Relaxed structures: In0.5Ga0.5P/In0.375Al0.625As0.1875P0.8125 on GaAs(001)

Each layer is strained to the substrate's lattice, and an alloy is one quasirandom cell.

A superlattice of the two layers (Al13As5Ga12In23P43), relaxed in r2SCAN:
96
Lattice="7.9917 0 0 0 7.9917 0 0 0 33.9571" pbc="T T T"
Ga 4.004 4.023 0.705
Ga 7.977 4.07 0.749
Ga 3.995 7.945 0.667
In 7.987 7.903 0.729
P 2.007 4.01 1.988
P 5.977 4.107 2.049
P 5.864 7.872 2.121
P 2.123 7.982 2.078
In 2.043 2.034 3.539
In 5.955 2.021 3.5
Ga 5.939 5.959 3.512
In 2.046 5.962 3.563
P 7.868 5.994 4.863
P 7.984 1.989 4.98
P 4.117 5.889 5.01
P 4.011 2.109 5.107
In 7.951 4.03 6.443
In 7.943 7.949 6.449
Ga 4.043 4.032 6.461
In 4.036 7.965 6.457
P 2.106 4.104 7.806
P 5.89 3.999 7.929
P 1.994 7.882 7.915
P 5.991 0.007 8.037
In 2.036 2.027 9.264
Ga 5.956 2.032 9.285
Ga 2.04 5.961 9.255
Ga 5.962 5.97 9.269
P 0.003 5.896 10.506
P 7.886 2.102 10.614
P 4.003 6.002 10.63
P 4.104 1.986 10.738
Ga 7.954 4.035 11.939
Ga 4.03 4.028 11.963
Ga 4.043 7.955 12.023
In 7.955 7.961 11.976
P 1.99 4.001 13.174
P 2.092 0.008 13.335
P 5.998 4.104 13.303
P 5.912 7.891 13.478
In 2.015 2.065 14.778
In 5.979 2.067 14.814
In 2.007 5.941 14.771
Ga 5.982 5.93 14.797
P 4.088 5.86 16.201
P 7.898 5.885 16.188
P 0.018 2.117 16.309
P 3.979 2.127 16.341
In 4.027 7.947 17.618
In 7.958 7.963 17.632
Al 0 4.038 17.674
Al 3.995 4.043 17.698
P 5.995 4.019 18.973
P 1.996 4.132 19.034
As 2.003 7.88 19.206
P 5.986 7.988 19.156
In 2.032 2.085 20.561
In 5.957 2.058 20.558
Al 2 5.921 20.608
In 5.994 5.95 20.604
P 0.106 5.963 22.032
P 3.892 5.964 22.034
P 3.999 2.017 22.144
As 7.986 2.013 22.146
Al 3.969 4.022 23.4
Al 0.028 4.064 23.435
Al 7.988 7.909 23.398
Al 3.998 7.956 23.363
P 5.987 4.113 24.644
P 5.986 7.873 24.688
P 2.005 4.002 24.756
As 2.004 7.987 24.808
In 5.998 2.029 26.081
Al 1.996 2.072 26.136
Al 2.001 5.922 26.135
Al 5.989 5.958 26.091
P 4.004 5.885 27.403
P 7.982 5.882 27.415
P 0.098 2.108 27.526
P 3.899 2.101 27.515
Al 0.025 4.03 28.901
Al 3.974 4.034 28.87
In 0.012 7.96 28.872
In 3.98 7.952 28.859
P 5.977 4.009 30.134
P 2.022 4.118 30.259
P 5.985 7.985 30.344
As 2.002 7.881 30.508
In 5.93 2.061 31.742
In 2.055 2.109 31.826
In 5.974 5.933 31.78
Al 2.018 5.88 31.855
P 0.08 5.862 33.199
As 7.955 2.106 33.321
P 3.918 5.953 33.274
P 4.028 2.014 33.393
